Relaxed point defects in BP (P42/mnm)

Each is one defect in a periodic cell, named by the atoms that it adds and removes. Nearby atoms may have rearranged, and its site needn't be the most stable one. Unless it was free, the lattice is the bulk crystal's, which may come from another functional.

P in place of one B atom (B31P33, charge +2), loosely relaxed in r2SCAN+rVV10:
64
Lattice="5.5432 5.5432 -6.387 5.5432 -5.5432 -6.387 -5.5432 5.5432 -6.387" pbc="T T T"
P 6.536 4.521 -17.563
B 4.545 4.556 -17.572
P 4.53 6.541 -17.572
P 3.782 3.772 -15.975
B 4.575 4.568 -14.398
P 1.802 1.589 -12.779
B 3.797 1.749 -12.778
P 7.31 1.773 -12.779
P 3.956 3.74 -12.778
P 1.784 3.755 -12.778
P 1.76 7.318 -12.779
B 3.758 7.325 -12.778
B 1.777 9.302 -12.779
B 4.557 -0.994 -11.184
P 6.551 -1.002 -11.2
B 0.981 0.962 -11.158
P 4.55 0.987 -11.167
B 6.54 0.985 -11.184
B -1.038 4.58 -11.17
B 4.575 4.569 -11.159
P -1.03 6.569 -11.183
B 0.967 6.581 -11.171
P 0.929 4.622 -11.036
B 1.782 -1.783 -9.586
P 3.769 -1.773 -9.599
B 7.335 -1.794 -9.616
B -1.778 1.783 -9.586
P 1.766 1.767 -9.582
B 3.756 1.79 -9.591
P 7.312 1.781 -9.599
B 1.792 3.75 -9.555
P -1.775 3.77 -9.571
P 3.782 3.772 -9.582
B 7.325 3.76 -9.585
B -1.788 7.333 -9.579
P 1.769 7.324 -9.572
P 6.472 -0.923 -8.135
P 1.029 -0.988 -7.994
B 4.506 -0.964 -7.999
P -1.003 1.009 -7.986
B 0.99 0.996 -7.985
P 4.513 1.026 -7.987
B 6.51 1.038 -7.999
B -0.987 4.549 -7.986
P 1.008 4.542 -7.971
P 6.536 4.521 -7.995
B 4.545 4.556 -7.985
P -0.993 6.531 -8.002
B 0.997 6.529 -7.986
P 4.53 6.541 -7.985
B 3.766 -3.754 -6.391
B 1.782 -1.78 -6.392
P 3.777 -1.766 -6.391
P 1.76 1.778 -6.392
B 3.749 1.8 -6.391
P -1.766 3.77 -6.391
B 1.784 3.758 -6.392
P 3.771 3.779 -6.391
P 1.029 -0.988 -4.791
P -1.003 1.009 -4.797
B 0.991 0.995 -4.799
B -1.778 1.783 -3.197
P 1.766 1.767 -3.202
B 0.981 0.962 -1.626

P in place of one B atom (B31P33, charge +1, atomic moments summing to 0.4 μB), loosely relaxed in r2SCAN+rVV10:
64
Lattice="5.5432 5.5432 -6.387 5.5432 -5.5432 -6.387 -5.5432 5.5432 -6.387" pbc="T T T"
P 6.539 4.54 -17.573
B 4.547 4.554 -17.569
P 4.518 6.54 -17.571
P 3.78 3.77 -15.965
B 3.752 7.312 -15.966
B 4.616 4.541 -14.401
P 4.531 6.528 -14.369
P 1.8 1.676 -12.781
B 3.814 1.725 -12.778
P 7.289 1.787 -12.779
B 9.291 1.786 -12.779
P 4.153 3.639 -12.775
P 1.885 3.871 -12.78
P 1.748 7.303 -12.78
B 3.744 7.305 -12.778
B 1.777 9.299 -12.779
B 4.563 -1.009 -11.186
P 6.558 -0.996 -11.201
B 0.97 0.991 -11.172
P 4.541 0.968 -11.16
B 6.528 0.992 -11.181
B 4.618 4.543 -11.153
B -1.049 4.57 -11.155
P 4.532 6.53 -11.186
P -1.045 6.559 -11.18
B 0.949 6.572 -11.166
P 0.9 4.617 -11.035
B 1.789 -1.773 -9.602
P 3.767 -1.785 -9.608
B 7.324 -1.782 -9.61
P 1.747 1.783 -9.586
B 3.738 1.785 -9.59
P 7.296 1.788 -9.592
P -1.773 3.757 -9.563
B 1.782 3.762 -9.561
P 3.781 3.77 -9.59
B -1.805 7.328 -9.58
P 1.753 7.332 -9.578
B 3.752 7.314 -9.59
P 6.436 -0.928 -8.139
P 1.053 -0.975 -8.012
B 4.49 -0.973 -8.016
B 0.986 1.006 -7.987
P 4.496 1.015 -7.989
B 6.49 1.026 -8.006
B -0.98 4.532 -7.984
P 1.014 4.547 -7.97
P 6.538 4.538 -7.985
B 4.547 4.552 -7.987
P -1.003 6.51 -8.01
B 0.984 6.535 -7.99
P 4.518 6.538 -7.986
B 1.778 -1.77 -6.391
P 3.774 -1.768 -6.391
P 1.755 1.788 -6.392
B 3.742 1.797 -6.391
P -1.763 3.753 -6.391
B 1.792 3.769 -6.392
P 3.779 3.778 -6.39
P 1.054 -0.974 -4.771
B 0.987 1.007 -4.797
B 1.791 -1.773 -3.183
P 1.747 1.783 -3.198
B 0.969 0.989 -1.613

B in place of one P atom (B33P31, charge -1, atomic moments summing to 0.6 μB), loosely relaxed in r2SCAN+rVV10:
64
Lattice="5.5432 5.5432 -6.387 5.5432 -5.5432 -6.387 -5.5432 5.5432 -6.387" pbc="T T T"
B 4.575 4.588 -17.571
P 3.783 3.783 -15.983
B 7.314 3.755 -15.98
B 4.528 4.544 -14.364
P 6.54 4.533 -14.374
P 4.532 6.538 -14.378
B 1.667 1.807 -12.779
B 3.704 1.772 -12.778
P 7.302 1.764 -12.779
B 1.712 3.605 -12.779
P 3.728 3.724 -12.778
B 7.315 3.75 -12.778
P 1.768 7.304 -12.779
B 1.78 9.288 -12.778
B 1.094 1.046 -11.298
P 1.038 -0.963 -11.196
B 4.544 -0.981 -11.18
P 6.548 -1 -11.181
P -0.962 1.031 -11.199
P 4.495 1.004 -11.196
B 6.525 0.984 -11.186
P 1.014 4.511 -11.203
B 4.529 4.546 -11.192
P 6.541 4.534 -11.183
B -0.993 4.559 -11.181
P -0.997 6.545 -11.179
B 1.006 6.505 -11.183
P 4.532 6.539 -11.178
P 3.776 -1.77 -9.582
B 7.318 -1.79 -9.587
B -1.766 1.788 -9.598
P 1.762 1.766 -9.614
B 3.769 1.793 -9.578
P 7.301 1.764 -9.589
P -1.767 3.773 -9.588
B 1.775 3.753 -9.584
P 3.783 3.783 -9.575
B 7.314 3.754 -9.577
B -1.775 7.336 -9.591
P 1.758 7.308 -9.581
B 4.549 -0.985 -7.988
P 6.556 -1.033 -7.968
B 0.996 0.981 -8.001
P 4.546 1.001 -7.99
B 6.549 0.961 -7.987
P 1.004 4.542 -7.99
B -1 4.561 -7.989
B 4.574 4.588 -7.986
P -1.049 6.546 -7.973
B 0.981 6.527 -7.984
B 3.766 -3.75 -6.391
P 3.776 -1.769 -6.391
B -1.775 1.784 -6.391
P 1.768 1.765 -6.392
B 3.776 1.795 -6.391
P -1.764 3.771 -6.391
B 1.783 3.758 -6.392
P 3.795 3.791 -6.391
B 0.997 0.981 -4.782
B -1.766 1.788 -3.184
P 1.762 1.766 -3.168
P 1.037 -0.964 -1.588
P -0.962 1.03 -1.583
B 1.094 1.045 -1.485
